Crystal record: Ca2ZnO2I2 (C2/m)

Ca2ZnO2I2 was derived from Sr2ZnO2I2 (C2/m; itself a constructed crystal) by replacing Sr by Ca.

r2SCAN: meta-GGA DFT (VASP), gave the structure
PBEsol: plane-wave DFT (VASP), relaxed for itself

Computing times, on virtual CPUs of a shared Intel Xeon server
Method | k-points | One run
r2SCAN (VASP) | 6×6×4 | 3.6 min on 8 CPUs
PBEsol (VASP) | 6×6×4 | 2.9 min on 1 CPU
HSE06 (VASP) | 4×4×2 | 5 min on 8 CPUs
HSE06+BSE (VASP) | 6×6×4 | 25 min on 16 CPUs
One run is the wall time to compute the 7-atom cell from scratch, at fixed geometry with those k-points, plus any analysis of its bands, orbitals and charges, which differs between methods. The time of a method with +BSE in its name includes its semilocal bands and screening, but not the run whose gap it borrows.

Spin-orbit coupling is left out of the properties listed below, though the crystal holds I. The formation energy's elemental references include the I2 molecule. For the thermal conductivity, force constants were fitted to randomly displaced supercells, with k-meshes of their own, for the phonons' Boltzmann equation with three-phonon, four-phonon and isotope scattering. The crystal is perfect, ordered and at its 0 K volume, and conduction and scattering by electrons are left out. With PBEsol, half of about 90 measured crystals came within a fifth and nine in ten within a factor of 1.7, not counting the softest and most anharmonic, for which no value is given. Heat that tunnels between modes is added, by Wigner's formula. Where vibrations are sensitive to thermal motion, as here, PBEsol has typically come out a sixth too low. A random alloy can conduct several times less than an ordered one, and tens of times less if its masses differ widely.

The crystal is monoclinic (C2/m). Its primitive cell in JSON:
{"lattice_angstrom": [[5.6388, -2.0164, 0.0001], [5.6388, 2.0164, 0.0001], [-4.3686, 0.0, 7.172]], "species": ["O", "O", "Zn", "Ca", "Ca", "I", "I"], "fractional": [[0.1828, 0.1828, 0.0666], [0.8172, 0.8172, 0.9334], [0.0, 0.0, 0.0], [0.2081, 0.2081, 0.8119], [0.7919, 0.7919, 0.1881], [0.4319, 0.4319, 0.6657], [0.5681, 0.5681, 0.3343]]}

At 0 K, r2SCAN finds a vibration that is very soft or unstable.

Property | r2SCAN | PBEsol
Band gap (eV) | 3.67 | 3.01
Formation energy (eV/atom) | −2.232 | −2.084
Volume per atom (Å³) | 23.30 | 21.92
Mean lattice thermal conductivity at 300 K (W/(m K)) | n/a | 1.74

In r2SCAN the gap is indirect; the valence edge is mainly I p. Excitons were added by the Bethe-Salpeter equation (HSE06+BSE, in VASP), on PBEsol bands moved rigidly to the gap of HSE06. The equation's k-mesh and limited bands can put its refractive index 5% off, or 10% near the absorption edge. HSE06's gap is often 1 to 3 eV too narrow in a wide-gap crystal, and about 1 eV in a thin film, which puts the excitons too low by as much, and an index up to 15% too high. In HSE06+BSE, the mean refractive index at 589 nm is 2.29.